Relaxed structures: F-43m LiZnN(110) on Pnma Ca3AsN(100)

4 cells of LiZnN(110) on 1 of Ca3AsN(100), with [1-10] along [001]; the film is strained by −2.3% and −2.5% in the plane and +1.6% along its normal. The learned potential PET-MAD placed the film on the substrate, for up to three pairs of terminations. DFT then relaxed up to 6 Å on each side of the interface, with the rest of the substrate held and the rest of the film rigid, and the same atoms of each slab alone.

The interface (14 As, 42 Ca, 52 Li, 66 N and 52 Zn atoms), relaxed in r2SCAN+rVV10:
226
Lattice="6.6993 0 0 0 9.4959 0 0 0 60.48" pbc="T T F"
Ca 1.332 4.791 7.229
Ca 1.332 9.459 7.227
Ca 3.675 7.122 8.34
Ca 3.407 2.374 8.421
N 3.221 4.778 8.384
N 3.221 9.465 8.383
As 0.198 2.375 8.524
As 0.127 7.126 8.598
Ca 5.29 0.105 9.734
Ca 5.29 4.642 9.735
Ca 1.936 4.881 10.344
Ca 1.935 9.361 10.343
As 3.398 2.375 11.641
Ca 0.187 2.374 11.71
N 6.686 4.754 11.72
Ca 6.471 7.122 11.711
N 6.686 9.49 11.72
As 3.365 7.123 11.835
Ca 4.825 0.17 13.169
Ca 4.825 4.578 13.169
Ca 1.475 4.918 13.568
Ca 1.475 9.326 13.568
N 3.35 0 15.041
As 6.693 2.374 14.955
N 3.35 4.748 15.041
Ca 3.583 7.122 15.012
Ca 3.116 2.374 15.07
As 0.006 7.122 15.127
Ca 5.224 0.17 16.514
Ca 5.224 4.578 16.514
Ca 1.874 4.918 16.913
Ca 1.874 9.326 16.913
As 3.356 2.374 18.3
N 0 0 18.386
Ca 0.234 2.374 18.415
N 0 4.748 18.386
Ca 6.466 7.122 18.357
As 3.343 7.122 18.472
Ca 4.825 0.17 19.859
Ca 4.825 4.578 19.859
Ca 1.475 4.918 20.258
Ca 1.475 9.326 20.258
As 6.693 2.374 21.646
N 3.35 0 21.731
N 3.35 4.748 21.731
Ca 3.583 7.122 21.702
Ca 3.116 2.374 21.761
As 0.006 7.122 21.817
Ca 5.224 0.17 23.204
Ca 5.224 4.578 23.204
Ca 1.874 4.918 23.603
Ca 1.874 9.326 23.603
As 3.339 2.377 24.964
N 0 -0.001 25.054
Ca 0.247 2.372 25.055
N 0.003 4.746 25.058
As 3.338 7.117 25.145
Ca 6.475 7.121 25.062
Ca 4.811 0.203 26.486
Ca 4.826 4.536 26.506
Ca 1.445 4.884 26.963
Ca 1.432 9.352 26.975
As 6.635 2.373 28.122
Ca 3.516 7.116 28.233
N 3.402 0.008 28.434
Ca 3.031 2.37 28.389
As 6.679 7.123 28.362
N 3.414 4.723 28.462
Ca 5.423 0.092 29.647
Ca 5.47 4.67 29.681
Li 2.173 4.973 29.997
Li 2.242 9.345 30.032
Li 0.344 8.392 31.823
N 1.887 0.222 31.885
N 5.441 0.247 31.917
Li 3.629 3.709 31.906
N 2.093 4.99 31.91
N 5.235 4.978 31.928
Zn 3.653 0.922 32.092
Zn 0.339 1.413 32.073
Zn 0.324 5.675 32.099
Zn 3.667 6.156 32.107
Zn 1.922 3.745 33.548
Zn 5.392 3.734 33.549
Zn 2.045 8.491 33.533
Zn 5.297 8.489 33.531
N 3.659 2.516 33.579
N 0.317 7.265 33.573
Li 1.985 1.396 33.726
Li 5.348 1.392 33.711
N 0.314 2.548 33.709
Li 1.992 6.147 33.728
Li 5.342 6.142 33.731
N 3.669 7.301 33.716
Li 3.662 3.723 35.311
Li 0.317 8.471 35.308
N 1.993 0.159 35.369
N 5.339 0.159 35.372
Zn 0.314 1.337 35.423
Zn 3.667 1.353 35.396
Li 0.313 3.722 35.375
N 1.987 4.909 35.373
N 5.342 4.907 35.375
Zn 0.316 6.102 35.402
Zn 3.666 6.088 35.428
Li 3.668 8.474 35.365
Li 1.99 1.361 37.116
Li 5.34 1.361 37.116
N 0.316 2.541 37.115
N 3.665 2.541 37.115
Zn 1.99 3.739 37.115
Zn 5.339 3.739 37.115
Li 1.99 6.109 37.116
Li 5.34 6.109 37.116
N 0.316 7.289 37.115
N 3.665 7.289 37.115
Zn 1.99 8.486 37.115
Zn 5.339 8.486 37.115
N 1.99 0.167 38.86
N 5.34 0.167 38.86
Zn 0.315 1.365 38.86
Zn 3.665 1.365 38.86
Li 0.316 3.735 38.861
Li 3.665 3.735 38.861
N 1.99 4.915 38.86
N 5.34 4.915 38.86
Zn 0.315 6.113 38.86
Zn 3.665 6.113 38.86
Li 0.316 8.483 38.861
Li 3.665 8.483 38.861
Li 1.99 1.361 40.606
Li 5.34 1.361 40.606
N 0.316 2.541 40.605
N 3.665 2.541 40.605
Zn 1.99 3.739 40.605
Zn 5.339 3.739 40.605
Li 1.99 6.109 40.606
Li 5.34 6.109 40.606
N 0.316 7.289 40.605
N 3.665 7.289 40.605
Zn 1.99 8.486 40.605
Zn 5.339 8.486 40.605
N 1.99 0.167 42.35
N 5.34 0.167 42.35
Zn 0.315 1.365 42.35
Zn 3.665 1.365 42.35
Li 0.316 3.735 42.35
Li 3.665 3.735 42.35
N 1.99 4.915 42.35
N 5.34 4.915 42.35
Zn 0.315 6.113 42.35
Zn 3.665 6.113 42.35
Li 0.316 8.483 42.35
Li 3.665 8.483 42.35
Li 1.99 1.361 44.095
Li 5.34 1.361 44.095
N 0.316 2.541 44.095
N 3.665 2.541 44.095
Zn 1.99 3.739 44.095
Zn 5.339 3.739 44.095
Li 1.99 6.109 44.095
Li 5.34 6.109 44.095
N 0.316 7.289 44.095
N 3.665 7.289 44.095
Zn 1.99 8.486 44.095
Zn 5.339 8.486 44.095
N 1.99 0.167 45.84
N 5.34 0.167 45.84
Zn 0.315 1.365 45.84
Zn 3.665 1.365 45.84
Li 0.316 3.735 45.84
Li 3.665 3.735 45.84
N 1.99 4.915 45.84
N 5.34 4.915 45.84
Zn 0.315 6.113 45.84
Zn 3.665 6.113 45.84
Li 0.316 8.483 45.84
Li 3.665 8.483 45.84
Li 1.99 1.361 47.585
Li 5.34 1.361 47.585
N 0.316 2.541 47.585
N 3.665 2.541 47.585
Zn 1.99 3.739 47.585
Zn 5.339 3.739 47.585
Li 1.99 6.109 47.585
Li 5.34 6.109 47.585
N 0.316 7.289 47.585
N 3.665 7.289 47.585
Zn 1.99 8.486 47.585
Zn 5.339 8.486 47.585
N 1.991 0.161 49.311
N 5.341 0.161 49.311
Zn 0.315 1.341 49.278
Zn 3.665 1.341 49.278
N 1.991 4.909 49.311
N 5.341 4.909 49.311
Zn 0.315 6.089 49.278
Zn 3.665 6.089 49.278
Li 0.316 3.719 49.362
Li 3.665 3.719 49.362
Li 0.316 8.467 49.362
Li 3.665 8.467 49.362
Li 1.99 1.396 50.943
Li 5.34 1.396 50.943
Li 1.99 6.144 50.943
Li 5.34 6.144 50.943
N 0.316 2.546 51.057
N 3.666 2.546 51.057
N 0.316 7.294 51.057
N 3.666 7.294 51.057
Zn 1.989 3.752 51.175
Zn 5.339 3.752 51.175
Zn 1.989 8.5 51.175
Zn 5.339 8.5 51.175
Zn 0.315 1.207 52.562
Zn 3.665 1.207 52.562
Zn 0.315 5.955 52.562
Zn 3.665 5.955 52.562
N 1.99 0.206 52.787
N 5.34 0.206 52.787
N 1.99 4.954 52.787
N 5.34 4.954 52.787
Li 0.315 3.821 53.28
Li 3.664 3.821 53.28
Li 0.315 8.569 53.28
Li 3.664 8.569 53.28

The strained slab of F-43m LiZnN(110) alone (52 Li, 52 N and 52 Zn atoms), relaxed in r2SCAN+rVV10:
156
Lattice="6.6993 0 0 0 9.4959 0 0 0 35.84" pbc="T T F"
Li 0.315 3.802 6.973
Li 3.665 3.802 6.973
Li 0.314 8.55 6.973
Li 3.665 8.55 6.971
N 1.99 0.192 7.464
N 5.34 0.192 7.464
N 1.99 4.94 7.465
N 5.34 4.94 7.464
Zn 0.316 1.194 7.704
Zn 3.665 1.194 7.704
Zn 0.316 5.942 7.704
Zn 3.665 5.942 7.704
Zn 1.991 3.736 9.084
Zn 5.34 3.737 9.085
Zn 1.991 8.484 9.084
Zn 5.34 8.485 9.085
N 0.316 2.538 9.204
N 3.665 2.538 9.204
N 0.316 7.285 9.204
N 3.665 7.285 9.204
Li 1.99 1.389 9.32
Li 5.34 1.389 9.319
Li 1.99 6.137 9.32
Li 5.34 6.137 9.319
Li 0.316 3.715 10.895
Li 3.665 3.715 10.896
Li 0.316 8.463 10.895
Li 3.665 8.463 10.896
N 1.991 0.156 10.952
N 5.34 0.156 10.952
Zn 0.316 1.334 10.996
Zn 3.666 1.334 10.996
N 1.991 4.904 10.953
N 5.34 4.904 10.952
Zn 0.316 6.082 10.996
Zn 3.666 6.082 10.996
Li 1.991 1.357 12.685
Li 5.34 1.357 12.685
N 0.316 2.538 12.685
N 3.666 2.538 12.685
Zn 1.99 3.735 12.685
Zn 5.34 3.735 12.685
Li 1.991 6.105 12.685
Li 5.34 6.105 12.685
N 0.316 7.285 12.685
N 3.666 7.285 12.685
Zn 1.99 8.483 12.685
Zn 5.34 8.483 12.685
N 1.991 0.164 14.43
N 5.34 0.164 14.43
Zn 0.315 1.361 14.43
Zn 3.665 1.361 14.43
Li 0.316 3.731 14.43
Li 3.666 3.731 14.43
N 1.991 4.912 14.43
N 5.34 4.912 14.43
Zn 0.315 6.109 14.43
Zn 3.665 6.109 14.43
Li 0.316 8.479 14.43
Li 3.666 8.479 14.43
Li 1.991 1.357 16.175
Li 5.34 1.357 16.175
N 0.316 2.538 16.175
N 3.666 2.538 16.175
Zn 1.99 3.735 16.175
Zn 5.34 3.735 16.175
Li 1.991 6.105 16.175
Li 5.34 6.105 16.175
N 0.316 7.285 16.175
N 3.666 7.285 16.175
Zn 1.99 8.483 16.175
Zn 5.34 8.483 16.175
N 1.991 0.164 17.92
N 5.34 0.164 17.92
Zn 0.315 1.361 17.92
Zn 3.665 1.361 17.92
Li 0.316 3.731 17.92
Li 3.666 3.731 17.92
N 1.991 4.912 17.92
N 5.34 4.912 17.92
Zn 0.315 6.109 17.92
Zn 3.665 6.109 17.92
Li 0.316 8.479 17.92
Li 3.666 8.479 17.92
Li 1.991 1.357 19.665
Li 5.34 1.357 19.665
N 0.316 2.538 19.665
N 3.666 2.538 19.665
Zn 1.99 3.735 19.665
Zn 5.34 3.735 19.665
Li 1.991 6.105 19.665
Li 5.34 6.105 19.665
N 0.316 7.285 19.665
N 3.666 7.285 19.665
Zn 1.99 8.483 19.665
Zn 5.34 8.483 19.665
N 1.991 0.164 21.41
N 5.34 0.164 21.41
Zn 0.315 1.361 21.41
Zn 3.665 1.361 21.41
Li 0.316 3.731 21.41
Li 3.666 3.731 21.41
N 1.991 4.912 21.41
N 5.34 4.912 21.41
Zn 0.315 6.109 21.41
Zn 3.665 6.109 21.41
Li 0.316 8.479 21.41
Li 3.666 8.479 21.41
Li 1.991 1.357 23.155
Li 5.34 1.357 23.155
N 0.316 2.538 23.155
N 3.666 2.538 23.155
Zn 1.99 3.735 23.155
Zn 5.34 3.735 23.155
Li 1.991 6.105 23.155
Li 5.34 6.105 23.155
N 0.316 7.285 23.155
N 3.666 7.285 23.155
Zn 1.99 8.483 23.155
Zn 5.34 8.483 23.155
Zn 0.316 1.337 24.848
Zn 3.665 1.337 24.848
Zn 0.316 6.085 24.848
Zn 3.665 6.085 24.848
N 1.991 0.157 24.881
N 5.341 0.157 24.881
Li 0.316 3.715 24.931
Li 3.665 3.715 24.931
N 1.991 4.905 24.881
N 5.341 4.905 24.881
Li 0.316 8.463 24.931
Li 3.665 8.463 24.931
Li 1.991 1.392 26.513
Li 5.34 1.392 26.513
Li 1.991 6.14 26.513
Li 5.34 6.14 26.513
N 0.316 2.542 26.627
N 3.666 2.542 26.627
N 0.316 7.29 26.627
N 3.666 7.29 26.627
Zn 1.989 3.749 26.744
Zn 5.339 3.749 26.744
Zn 1.989 8.497 26.744
Zn 5.339 8.497 26.744
Zn 0.316 1.204 28.131
Zn 3.665 1.204 28.131
Zn 0.316 5.952 28.131
Zn 3.665 5.952 28.131
N 1.99 0.202 28.357
N 5.34 0.202 28.357
N 1.99 4.95 28.357
N 5.34 4.95 28.357
Li 0.315 3.817 28.85
Li 3.665 3.817 28.85
Li 0.315 8.565 28.85
Li 3.665 8.565 28.85

The interface (14 As, 42 Ca, 52 Li, 66 N and 52 Zn atoms), relaxed in r2SCAN+rVV10:
226
Lattice="6.6993 0 0 0 9.4959 0 0 0 60.48" pbc="T T F"
Ca 5.583 0.003 7.187
Ca 1.184 4.774 7.273
N 3.674 9.48 8.331
Ca 3.209 2.331 8.366
N 3.094 4.74 8.401
Ca 3.469 7.116 8.399
As 0.074 2.322 8.594
As 0.004 7.115 8.619
Ca 5.177 4.609 9.788
Ca 1.653 9.379 9.993
Ca 4.991 0.146 10.197
Ca 1.873 4.861 10.379
As 3.349 2.382 11.689
Ca 6.502 7.112 11.734
Ca 0.226 2.372 11.773
N 6.664 4.745 11.777
As 3.325 7.176 11.809
N 0.008 9.489 11.792
Ca 4.825 0.17 13.221
Ca 4.825 4.578 13.221
Ca 1.475 4.918 13.62
Ca 1.475 9.326 13.62
As 6.693 2.374 15.007
N 3.35 0 15.093
Ca 3.116 2.374 15.123
N 3.35 4.748 15.093
Ca 3.583 7.122 15.064
As 0.006 7.122 15.179
Ca 5.224 0.17 16.566
Ca 5.224 4.578 16.566
Ca 1.874 4.918 16.965
Ca 1.874 9.326 16.965
N 0 0 18.438
As 3.356 2.374 18.353
N 0 4.748 18.438
Ca 6.466 7.122 18.409
Ca 0.234 2.374 18.468
As 3.343 7.122 18.524
Ca 4.825 0.17 19.911
Ca 4.825 4.578 19.911
Ca 1.475 4.918 20.31
Ca 1.475 9.326 20.31
As 6.693 2.374 21.698
N 3.35 0 21.784
Ca 3.116 2.374 21.813
N 3.35 4.748 21.784
Ca 3.583 7.122 21.754
As 0.006 7.122 21.869
Ca 5.224 0.17 23.257
Ca 5.224 4.578 23.257
Ca 1.874 4.918 23.655
Ca 1.874 9.326 23.655
As 3.369 2.342 25.065
Ca 0.183 2.379 25.144
N 6.695 4.756 25.103
Ca 6.477 7.126 25.082
N 0.012 9.493 25.093
As 3.333 7.129 25.212
Ca 4.807 4.668 26.536
Ca 5.026 0.089 26.799
Ca 1.624 9.343 26.795
Ca 1.426 4.892 27.035
As 6.679 2.358 28.223
Ca 3.222 2.375 28.275
Ca 3.439 7.137 28.427
As 6.613 7.177 28.355
N 3.389 4.744 28.494
N 3.236 0.027 28.551
Ca 5.39 4.645 29.701
Ca 1.26 0.073 29.866
Li 4.754 9.396 29.922
Li 2.157 4.722 30.06
Li 3.472 0.935 31.907
N 1.732 4.418 31.926
Li 0.204 5.726 31.908
N 5.053 9.171 31.879
N 5.287 4.407 31.961
N 1.869 9.129 32.001
Zn 0.174 3.229 32.112
Zn 3.504 3.721 32.125
Zn 3.484 8.008 32.136
Zn 0.076 8.389 32.204
Zn 5.227 0.902 33.536
Zn 1.756 0.896 33.6
N 3.495 2.123 33.607
Zn 1.89 5.639 33.585
Zn 5.111 5.646 33.573
N 0.134 6.862 33.632
N 0.143 2.093 33.745
Li 1.821 3.24 33.757
Li 5.182 3.246 33.754
N 3.492 6.846 33.754
Li 1.818 7.989 33.774
Li 5.129 7.988 33.804
Li 3.502 0.918 35.34
Li 0.139 5.665 35.345
Li 0.127 0.919 35.407
Zn 3.496 3.285 35.435
N 1.821 4.48 35.408
N 5.164 4.48 35.414
Li 3.497 5.665 35.413
Zn 0.139 8.038 35.448
N 1.81 9.23 35.421
N 5.165 9.229 35.408
Zn 0.142 3.302 35.462
Zn 3.481 8.053 35.478
Zn 1.815 0.902 37.156
Zn 5.164 0.902 37.156
N 0.14 2.099 37.156
N 3.49 2.099 37.156
Li 1.815 3.279 37.156
Li 5.165 3.279 37.156
Zn 1.815 5.65 37.156
Zn 5.164 5.65 37.156
N 0.14 6.847 37.156
N 3.49 6.847 37.156
Li 1.815 8.027 37.156
Li 5.165 8.027 37.156
Li 0.14 0.905 38.901
Li 3.49 0.905 38.901
Zn 0.14 3.276 38.901
Zn 3.489 3.276 38.901
N 1.815 4.473 38.901
N 5.165 4.473 38.901
Li 0.14 5.653 38.901
Li 3.49 5.653 38.901
Zn 0.14 8.024 38.901
Zn 3.489 8.024 38.901
N 1.815 9.221 38.901
N 5.165 9.221 38.901
Zn 1.815 0.902 40.646
Zn 5.164 0.902 40.646
N 0.14 2.099 40.646
N 3.49 2.099 40.646
Li 1.815 3.279 40.646
Li 5.165 3.279 40.646
Zn 1.815 5.65 40.646
Zn 5.164 5.65 40.646
N 0.14 6.847 40.646
N 3.49 6.847 40.646
Li 1.815 8.027 40.646
Li 5.165 8.027 40.646
Li 0.14 0.905 42.391
Li 3.49 0.905 42.391
Zn 0.14 3.276 42.391
Zn 3.489 3.276 42.391
N 1.815 4.473 42.391
N 5.165 4.473 42.391
Li 0.14 5.653 42.391
Li 3.49 5.653 42.391
Zn 0.14 8.024 42.391
Zn 3.489 8.024 42.391
N 1.815 9.221 42.391
N 5.165 9.221 42.391
Zn 1.815 0.902 44.136
Zn 5.164 0.902 44.136
N 0.14 2.099 44.136
N 3.49 2.099 44.136
Li 1.815 3.279 44.136
Li 5.165 3.279 44.136
Zn 1.815 5.65 44.136
Zn 5.164 5.65 44.136
N 0.14 6.847 44.136
N 3.49 6.847 44.136
Li 1.815 8.027 44.136
Li 5.165 8.027 44.136
Li 0.14 0.905 45.881
Li 3.49 0.905 45.881
Zn 0.14 3.276 45.881
Zn 3.489 3.276 45.881
N 1.815 4.473 45.88
N 5.165 4.473 45.88
Li 0.14 5.653 45.881
Li 3.49 5.653 45.881
Zn 0.14 8.024 45.881
Zn 3.489 8.024 45.881
N 1.815 9.221 45.88
N 5.165 9.221 45.88
Zn 1.815 0.902 47.625
Zn 5.164 0.902 47.625
N 0.14 2.099 47.625
N 3.49 2.099 47.625
Li 1.815 3.279 47.626
Li 5.165 3.279 47.626
Zn 1.815 5.65 47.625
Zn 5.164 5.65 47.625
N 0.14 6.847 47.625
N 3.49 6.847 47.625
Li 1.815 8.027 47.626
Li 5.165 8.027 47.626
Zn 0.14 3.299 49.319
Zn 3.49 3.299 49.319
Zn 0.14 8.047 49.319
Zn 3.49 8.047 49.319
Li 0.14 0.921 49.402
Li 3.49 0.921 49.402
N 1.816 4.479 49.351
N 5.165 4.479 49.351
Li 0.14 5.67 49.402
Li 3.49 5.67 49.402
N 1.816 9.227 49.351
N 5.165 9.227 49.351
Li 1.815 3.244 50.984
Li 5.165 3.244 50.984
Li 1.815 7.992 50.984
Li 5.165 7.992 50.984
N 0.141 2.094 51.098
N 3.49 2.094 51.098
N 0.141 6.842 51.098
N 3.49 6.842 51.098
Zn 1.814 0.888 51.215
Zn 5.164 0.888 51.215
Zn 1.814 5.636 51.215
Zn 5.164 5.636 51.215
Zn 0.14 3.433 52.602
Zn 3.49 3.433 52.602
Zn 0.14 8.181 52.602
Zn 3.49 8.181 52.602
N 1.815 4.435 52.828
N 5.165 4.435 52.828
N 1.815 9.182 52.828
N 5.165 9.182 52.828
Li 0.14 0.819 53.321
Li 3.489 0.819 53.321
Li 0.14 5.567 53.321
Li 3.489 5.567 53.321
